Relaxed structures: amorphous Al57B43 oxynitride with 27% N

A learned potential made each cell by melting and quenching, and DFT then relaxed it at 0 K.

A cell of the glass, with its volume free (Al25B19N16O42), relaxed in r2SCAN+rVV10:
102
Lattice="10.2956 0 0 0 10.2956 0 0 0 10.2956" pbc="T T T"
Al 5.038 3.726 0.129
O 9.828 8.862 0.206
B 8.223 3.19 0.257
N 5.515 5.528 0.313
O 6.868 0.099 0.365
O 3.403 3.227 0.413
O 1.051 6.318 0.716
Al 2.757 -0.001 0.882
O 8.863 6.829 0.924
B 2.382 2.778 1.173
N 0.997 3.218 1.183
Al 7.156 7.536 1.269
O 9.949 0.697 1.354
B 5.986 5.271 1.614
N 5.468 8.539 1.557
O 8.292 2.915 1.678
N 2.936 8.878 1.904
N 2.641 1.525 1.974
O 5.659 3.962 1.984
Al 9.993 2.292 2.095
Al 0.036 6.378 2.135
B 4.196 8.242 2.149
O 7.912 8.915 2.17
Al 9.556 9.46 2.321
Al 6.456 9.88 2.326
O 6.816 6.053 2.403
O 5.81 1.2 2.518
Al 6.706 2.693 2.536
O 0.285 8.089 2.715
O 4.133 7.253 3.115
Al 2.021 7.861 3.06
B 3.114 1.5 3.227
O 9.456 5.219 3.18
O 1.597 6.046 3.176
O 9.356 0.145 3.807
Al 7.955 5.904 3.828
O 9.785 2.469 3.905
B 2.077 5.297 4.208
O 6.658 2.623 4.266
O 6.177 9.798 4.316
Al 5.514 1.209 4.422
N 3.641 1.529 4.444
O 8.119 7.463 4.436
B 9.274 1.25 4.535
Al 9.689 4.119 4.692
O 3.31 5.353 4.676
Al 3.932 6.988 4.812
O 2.38 8.116 4.757
O 1.149 4.484 4.951
O 8.001 4.575 5.038
Al 6.939 8.42 5.167
O 5.68 7.036 5.422
O 8.684 1.372 5.76
Al 6.801 3.421 5.859
Al 2.942 2.026 6.11
O 1.403 1.174 6.237
O 5.538 1.886 6.215
O 5.506 4.753 6.165
B 6.164 5.995 6.27
B 1.352 3.975 6.352
Al 1.811 7.834 6.369
O 10.231 9.563 6.469
O 3.418 7.082 6.638
B 1.086 10.23 6.596
O 0.029 3.636 6.693
O 0.422 6.855 6.683
N 2.644 3.711 6.848
N 7.377 8.976 6.948
Al 8.741 0.043 6.95
O 7.197 6.177 7.068
B 5.152 1.214 7.342
O 2.082 9.388 7.257
O 3.769 1.141 7.492
N 7.496 3.263 7.549
Al 4.151 4.651 7.454
O 4.916 8.686 7.549
B 6.132 9.423 7.545
B 4.384 7.373 7.584
Al 9.234 2.899 7.997
B 0.282 6.925 8.04
N 6.051 0.438 8.139
Al 7.732 7.437 8.103
N 4.699 6.289 8.408
Al 2.934 10.26 8.532
N 9.055 0.952 8.591
B 6.591 3.351 8.58
O 5.161 3.566 8.551
O 1.517 6.806 8.743
N 9.394 7.179 8.781
Al 7.307 1.11 9.331
O 1.199 4.571 9.418
B 5.59 6.488 9.555
N 6.555 7.64 9.615
O 1.64 0.342 9.724
N 9.387 3.486 9.811
B 1.319 5.896 9.781
Al 10.158 0.203 9.925
O 4 9.965 9.878
N 6.891 2.907 9.98
Al 5.607 9.253 10.149
B 9.453 7.588 10.17
B 0.443 3.785 10.279

A cell of the glass, with its volume free (Al25B18N15O42), relaxed in r2SCAN+rVV10:
100
Lattice="10.306 0 0 0 10.306 0 0 0 10.306" pbc="T T T"
O 10.157 5.032 0.286
N 5.53 7.461 0.325
Al 5.354 5.569 0.391
O 10.189 0.176 0.691
B 4.313 7.622 1.045
Al 1.027 9.154 1.135
O 3.702 6.422 1.347
O 3.664 8.794 1.339
O 8.864 3.095 1.576
O 8.278 6.599 1.615
N 0.297 7.552 1.626
Al 8.954 1.041 1.695
N 1.382 2.719 1.722
O 6.555 2.717 1.666
Al 0.261 4.246 1.875
B 3.528 9.994 1.912
N 3.885 3.418 2.147
B 2.507 3.584 2.119
O 4.636 0.494 2.192
O 5.738 5.411 2.173
B 9.638 6.716 2.177
O 2.163 10.251 2.195
O 7.604 0.227 2.327
B 7.694 3.237 2.322
O 2.009 4.838 2.444
Al 5.087 2.234 2.659
Al 3.957 5.223 2.713
Al 6.829 6.678 2.742
Al 6.209 9.85 2.941
Al 1.379 1.368 2.976
N 9.804 5.501 3.087
O 5.924 8.137 3.098
O 9.951 1.239 3.323
N 7.749 3.728 3.62
B 8.556 5.015 3.947
N 7.657 6.112 4.237
O 2.372 1.782 4.328
B 0.205 5.498 4.424
N 5.744 2.41 4.572
B 7.143 2.931 4.644
O 4.012 5.024 4.555
O 3.596 7.682 4.646
N 5.695 10.19 4.62
O 1.297 5.992 4.906
Al 5.114 8.432 4.879
Al 9.578 1.483 5.102
O 9.537 4.763 5.129
B 5.613 1.04 5.367
Al 2.935 6.291 5.365
B 1.915 2.411 5.477
Al 4.448 3.556 5.455
B 7.036 6.144 5.502
O 8.094 2.54 5.646
O 6.247 7.296 5.712
O 0.595 2.416 5.788
O 9.488 10.253 5.803
O 2.894 3.064 6.214
Al 8.618 4.152 6.523
N 7.131 5.195 6.567
N 5.285 1.08 6.808
O 4.994 8.964 6.768
O 2.928 5.553 7.1
Al 6.618 8.29 7.115
B 9.241 9.902 7.102
B 4.485 10.178 7.15
O 5.111 3.618 7.163
O 2.004 7.689 7.261
N 8.445 8.583 7.256
B 5.203 2.239 7.764
B 2.061 6.444 7.756
O 8.5 0.63 7.923
N 3.291 10.232 7.924
O 9.433 4.282 7.973
O 0.233 9.952 8.083
Al 3.486 4.044 8.155
Al 6.206 5.227 8.173
Al 1.819 9.143 8.227
B 8.859 7.816 8.267
O 6.317 7.117 8.42
O 3.983 2.202 8.581
B 3.282 1.009 8.817
O 6.289 2.161 8.803
O 1.298 5.987 8.797
Al 7.08 0.579 8.91
Al 0.453 4.229 9.005
O 4.615 5.062 9.138
O 6.313 9.343 9.095
Al 9.745 0.822 9.267
O 2.154 3.737 9.285
N 9.192 7.149 9.34
O 0.157 2.395 9.451
B 6.03 8.024 9.467
N 7.03 4.748 9.88
O 1.572 8.485 9.875
O 2.579 0.919 9.979
Al 0.577 6.99 10.122
O 8.084 1.327 10.246
Al 7.171 2.937 10.21
Al 1.694 2.346 10.279
Al 8.46 5.791 10.28

A cell of the glass, with its volume free (Al25B19N16O42), relaxed in r2SCAN+rVV10:
102
Lattice="10.1469 0 0 0 10.1469 0 0 0 10.1469" pbc="T T T"
O 4.119 0.677 0.119
O 1.08 4.093 0.318
Al 3.095 6.859 0.259
O 1.952 1.575 0.512
B 5.241 10.023 0.488
O 4.989 6.961 0.657
O 1.138 6.748 0.809
O 8.022 4.048 0.871
O 7.841 7.098 0.852
Al 8.721 8.69 1.036
O 2.452 8.596 1.06
Al 2.756 0.169 1.243
B 1.163 8.028 1.345
Al 0.915 2.56 1.509
Al 1.409 5.245 1.713
Al 8.145 5.598 1.759
N 0.102 8.697 1.948
N 5.3 9.784 1.88
N 9.338 2.251 2.006
B 8.19 3.063 2.001
N 3.215 5.872 1.951
O 7.643 9.383 2.201
Al 5.059 6.394 2.398
B 6.38 9.016 2.471
O 1.785 3.685 2.629
O 9.78 5.281 2.59
O 3.282 0.519 2.876
B 4.707 0.49 2.932
N 6.682 5.523 2.902
O 0.961 1.253 3.05
B 9.713 1.389 3.114
N 7.308 3.112 3.093
O 6.059 7.92 3.236
B 3.002 6.299 3.302
B 6.436 4.179 3.467
Al 9.714 9.103 3.672
N 5.417 1.215 3.849
O 1.847 6.738 3.85
Al 7.22 1.516 4.043
B 1.664 3.478 4.003
B 9.756 4.962 3.987
O 4.192 6.293 4.037
N 8.943 0.65 4.084
Al 2.145 0.695 4.347
Al 7.166 6.808 4.252
O 5.409 4.032 4.396
O 8.664 7.845 4.406
O 0.549 4.115 4.573
O 1.15 9.247 4.586
Al 4.478 2.55 4.741
N 2.524 2.687 4.824
O 8.813 5.518 4.766
Al 1.988 7.824 5.268
O 3.312 0.177 5.529
O 7.46 1.685 5.783
Al 4.441 5.84 5.805
N 6.361 6.46 5.941
Al 9.335 6.979 5.895
Al 8.904 0.616 6.149
O 2.932 4.924 6.311
O 4.865 2.401 6.446
O 0.874 6.976 6.386
N 3.46 7.385 6.37
O 0.346 1.351 6.61
Al 2.106 3.391 6.624
O 8.999 8.929 6.666
Al 3.889 0.937 6.951
B 4.162 8.401 7.014
B 6.343 7.359 7.098
Al 6.502 2.001 7.211
O 8.698 5.815 7.212
N 5.584 8.553 7.238
Al 6.871 5.155 7.294
Al 2.207 6.19 7.521
B 1.261 0.967 7.558
O 5.084 5.014 7.582
N 2.436 1.86 7.78
O 3.467 9.363 7.848
O 5.438 0.706 7.927
O 8.043 0.911 7.923
O 7.144 3.531 8.011
O 1.253 4.505 8.006
B 8.452 6.681 8.261
B 2.215 8.941 8.343
Al 9.697 8.946 8.281
B 5.735 9.554 8.316
N 1.139 9.833 8.257
N 6.992 6.831 8.378
B 4.261 4.662 8.654
O 2.169 7.645 8.791
O 9.439 7.326 8.891
O 9.72 3.152 8.959
O 3.368 5.658 9.027
B 0.623 3.968 9.12
B 8.05 0.665 9.273
O 4.25 3.455 9.281
Al 3.229 2.069 9.467
Al 8.085 3.121 9.466
N 6.005 9.273 9.671
O 8.773 9.682 9.685
Al 6.391 7.501 9.967
O 7.506 1.592 10.082

A cell of the glass, with its volume free (Al24B19N15O42), relaxed in r2SCAN+rVV10:
100
Lattice="10.1707 0 0 0 10.1707 0 0 0 10.1707" pbc="T T T"
O 6.002 6.343 0.008
O 8.036 7.582 0.1
B 6.705 9.74 0.057
B 6.756 7.406 0.319
O 8.97 4.661 0.528
O 3.602 9.166 0.517
O 7.61 0.285 0.664
O 6.11 8.624 0.786
O 1.166 0.148 0.913
Al 1.879 6.713 0.88
O 0.115 7.465 0.859
N 5.115 1.956 0.994
O 0.876 2.656 1.015
O 3.451 5.989 1.091
B 6.127 2.807 1.467
O 6.243 4.184 1.534
Al 5.07 5.536 1.504
Al 0.071 4.104 1.552
Al 2.425 9.397 1.829
O 0.942 5.546 2.033
B 5.663 8.675 2.213
Al 1.08 1.425 2.266
O 7.112 2.317 2.339
Al 7.643 0.631 2.431
N 2.062 7.773 2.534
O 9.457 0.903 2.631
Al 4.604 1.099 2.585
N 5.219 7.371 2.613
N 2.87 0.654 2.798
Al 0.305 7.153 2.82
Al 3.409 6.606 3.017
O 8.786 7.725 3.026
N 5.926 9.888 2.958
O 9.348 3.75 3.055
Al 7.573 4.007 3.072
N 4.174 4.898 3.243
O 7.496 5.745 3.181
B 7.757 7.011 3.519
B 4.228 3.682 3.686
B 9.495 0.168 3.807
O 1.359 2.398 3.869
N 4.429 2.385 4.147
B 5.443 7.307 4.066
O 0.505 9.893 4.193
O 8.195 0.055 4.284
Al 2.723 1.424 4.453
Al 0.208 3.546 4.468
N 6.778 7.598 4.561
O 0.479 7.337 4.727
N 7.146 3.419 4.801
O 4.278 7.122 4.775
Al 6.756 9.529 5.041
O 0.69 5.086 5.059
B 0.029 6.201 5.434
Al 1.246 8.865 5.4
B 8.23 3.164 5.549
Al 5.738 2.545 5.594
O 2.658 0.13 5.652
O 6.087 0.751 6.041
N 9.466 2.881 5.97
Al 7.36 6.947 6.243
N 9.073 6.249 6.375
O 2.179 3.205 6.562
Al 4.119 6.903 6.595
O 4.48 3.295 6.739
B 3.254 4.045 6.723
O 2.352 7.979 6.666
O 3.275 5.373 6.829
O 0.198 9.22 6.781
O 5.914 6.219 7.005
N 7.312 8.699 6.954
Al 3.304 9.584 7.119
Al 0.588 3.31 7.235
O 6.607 2.842 7.298
N 4.77 8.548 7.342
B 9.164 5.417 7.581
Al 8.885 9.323 7.618
B 6.069 8.851 7.678
Al 6.61 1.159 7.825
B 5.329 3.16 7.977
O 0.198 4.823 7.963
O 8.43 0.831 8.103
Al 1.213 8.416 8.094
O 0.368 1.942 8.499
N 8.074 5.185 8.478
Al 6.297 5.454 8.551
N 2.307 9.881 8.646
O 5.109 1.814 8.68
B 9.148 1.896 8.667
O 5.228 4.174 8.901
O 9.723 8.373 8.918
O 6.333 9.773 8.889
O 8.454 2.864 9.258
B 8.562 4.27 9.5
O 2.185 7.629 9.457
B 2.836 8.924 9.617
Al 1.602 1.275 9.743
O 3.072 2.17 9.788
B 4.371 2.004 9.925
B 9.379 7.785 10.128

A cell of the glass, with its volume free (Al25B19N16O42), relaxed in r2SCAN+rVV10:
102
Lattice="10.5029 0 0 0 10.5029 0 0 0 10.5029" pbc="T T T"
O 8.245 3.47 0.041
N 5.148 1.871 0.289
B 5.969 0.634 0.396
Al 4.865 8.277 0.529
N 8.975 8.306 0.637
Al 7.764 6.917 0.868
O 5.287 10.012 0.946
O 9.861 0.311 0.98
O 10.253 4.309 1.03
Al 1.18 0.843 1.219
B 8.853 4.088 1.189
O 3.084 0.86 1.487
N 6.103 7.367 1.476
O 3.428 8.575 1.604
O 8.069 5.254 1.707
O 1.227 9.512 1.777
Al 4.269 2.156 1.929
Al 9.924 9.228 1.866
O 0.999 2.41 2.09
B 2.119 8.458 2.073
B 0.085 3.508 2.165
O 9.087 3.061 2.35
Al 4.277 9.983 2.549
O 3.412 3.535 2.7
B 6.186 7.772 2.81
O 7.067 2.121 2.898
O 5.499 4.545 2.935
N 1.65 7.454 2.934
B 4.17 4.693 3.009
O 5.046 1.079 3.097
B 8.388 2.232 3.2
Al 7.056 5.22 3.157
O 3.589 5.878 3.311
O 0.457 4.205 3.388
O 5.543 8.792 3.485
B 6.339 1.167 3.602
O 7.138 6.996 3.587
O 9.574 8.806 3.56
Al 1.885 3.07 3.747
B 2.535 6.65 3.699
O 3.273 9.866 3.969
B 2.24 0.133 4.32
O 2.102 1.436 4.263
O 8.957 1.616 4.258
Al 0.624 7.928 4.447
Al 8.473 7.775 4.498
N 6.842 0.377 4.632
N 7.972 4.563 4.616
Al 9.859 4.838 4.668
O 9.819 6.628 4.685
O 1.147 9.817 4.794
B 8.158 0.807 5.125
O 2.271 6.832 5.072
O 2.407 3.922 5.212
Al 5.889 9.316 5.313
B 7.388 4.856 5.762
O 7.493 8.445 5.781
N 0.069 4.161 6.112
B 1.48 4.271 6.119
O 4.575 8.252 6.132
B 0.678 9.814 6.093
Al 3.57 6.8 6.295
O 0.358 8.447 6.321
N 8.629 0.467 6.414
O 6.821 5.325 6.795
N 0.588 0.33 7.041
N 4.374 5.441 7.157
Al 7.699 9.588 7.179
N 5.934 10.048 7.204
B 9.701 0.712 7.308
O 1.817 4.918 7.379
B 5.616 5.1 7.653
O 2.687 7.601 7.748
Al 4.564 9 7.828
B 5.341 0.666 7.859
Al 0.02 4.713 7.852
Al 0.932 7.736 7.856
O 5.709 1.928 7.967
O 8.903 4.028 8.263
Al 3.2 4.753 8.441
O 10.33 6.481 8.369
O 4.116 0.191 8.575
O 8.379 8.951 8.649
N 9.48 0.939 8.809
Al 0.665 0.094 8.855
N 5.892 4.535 8.935
B 3.406 7.147 9.048
O 0.649 3.298 9.076
O 0.523 8.849 9.147
N 3.192 3.035 9.208
Al 9.438 2.695 9.332
Al 5.139 2.946 9.269
Al 7.642 4.694 9.288
N 4.479 7.989 9.321
B 1.827 2.583 9.36
Al 9.314 7.619 9.413
O 2.914 6.046 9.621
O 8.048 6.327 9.729
N 1.671 1.182 9.896
Al 3.504 1.1 10.063
Al 8.685 10.177 10.112
O 7.183 0.474 10.421

A cell of the glass, with its volume free (Al25B18N15O42), relaxed in r2SCAN+rVV10:
100
Lattice="10.2342 0 0 0 10.2342 0 0 0 10.2342" pbc="T T T"
O 7.686 0.136 0.132
O 4.934 5.806 0.056
B 6.719 1.07 0.425
B 0.161 7.792 0.367
B 2.704 8.167 0.408
O 10.212 4.854 0.512
O 9.448 8.741 0.582
O 2.747 5.113 0.732
O 10.143 1.194 0.787
Al 1.406 4.008 1.058
N 1.439 7.795 1.053
O 2.495 0.537 1.324
O 3.921 2.462 1.339
Al 5.116 7.003 1.257
O 3.862 8.341 1.272
Al 7.855 8.988 1.29
O 6.021 0.897 1.547
O 6.638 7.778 1.496
B 3.52 1.272 1.834
Al 10.017 1.753 2.439
B 1.465 7.163 2.37
N 8.22 2.089 2.84
N 0.872 3.342 2.758
O 0.457 6.4 2.812
O 5.125 6.327 2.889
O 4.049 0.674 2.981
Al 3.577 9.065 2.964
Al 6.879 0.836 3.068
B 8.131 3.365 3.138
O 2.607 7.349 3.139
N 7.716 9.448 3.056
N 8.365 4.65 3.406
Al 6.535 7.868 3.367
O 0.174 0.48 3.636
Al 10.215 4.956 3.612
B 2.023 3.392 3.732
O 2.728 4.556 3.746
Al 3.644 6.02 3.772
O 5.301 3.171 4.036
O 5.013 8.633 4.036
B 7.489 5.41 4.309
N 7.684 6.845 4.333
Al 9.015 9.746 4.259
Al 4.423 1.71 4.416
O 2.705 9.444 4.518
N 2.363 2.263 4.611
O 6.081 0.861 4.69
Al 1.526 0.496 4.8
B 5.551 3.96 5.128
N 9.546 8.296 5.186
N 6.677 4.805 5.3
B 8.591 7.254 5.34
O 3.788 6.708 5.444
N 0.341 4.825 5.501
Al 3.905 8.499 5.487
O 8.219 0.466 5.632
B 6.876 0.853 5.871
B 10.208 3.588 5.906
B 2.785 2.365 6.037
O 3.847 1.44 6.121
O 9.821 2.409 6.104
O 4.564 4.045 6.112
B 0.299 8.625 6.152
N 0.792 10.034 6.343
O 8.501 6.602 6.636
Al 4.221 5.607 6.771
Al 1.057 5.89 6.924
Al 9.475 0.702 6.986
Al 7.187 5.348 6.981
N 6.387 1.183 7.146
O 2.136 2.839 7.088
N 0.75 7.689 7.163
N 3.853 9.153 7.208
Al 4.649 0.656 7.5
O 5.7 6.312 7.539
O 2.68 5.431 7.554
Al 1.788 9.153 7.895
O 7.495 4.024 7.981
Al 9.033 7.667 8.071
O 8.975 9.411 8.094
Al 7.37 2.345 8.235
O 0.514 4.926 8.409
O 8.965 1.609 8.456
Al 2.228 3.876 8.469
B 6.18 7.245 8.511
B 4.045 8.505 8.527
O 7.473 7.19 8.843
O 3.938 1.159 9
O 5.32 8.189 9.003
O 0.958 0.044 9.052
O 3.964 3.949 9.25
N 2.855 8.34 9.26
Al 9.373 0.219 9.578
B 0.068 5.475 9.588
O 10.021 6.893 9.558
O 6.402 2.135 9.816
O 1.683 2.894 9.901
Al 4.587 2.428 9.952
Al 1.542 1.169 10.223
B 3.878 4.996 10.22
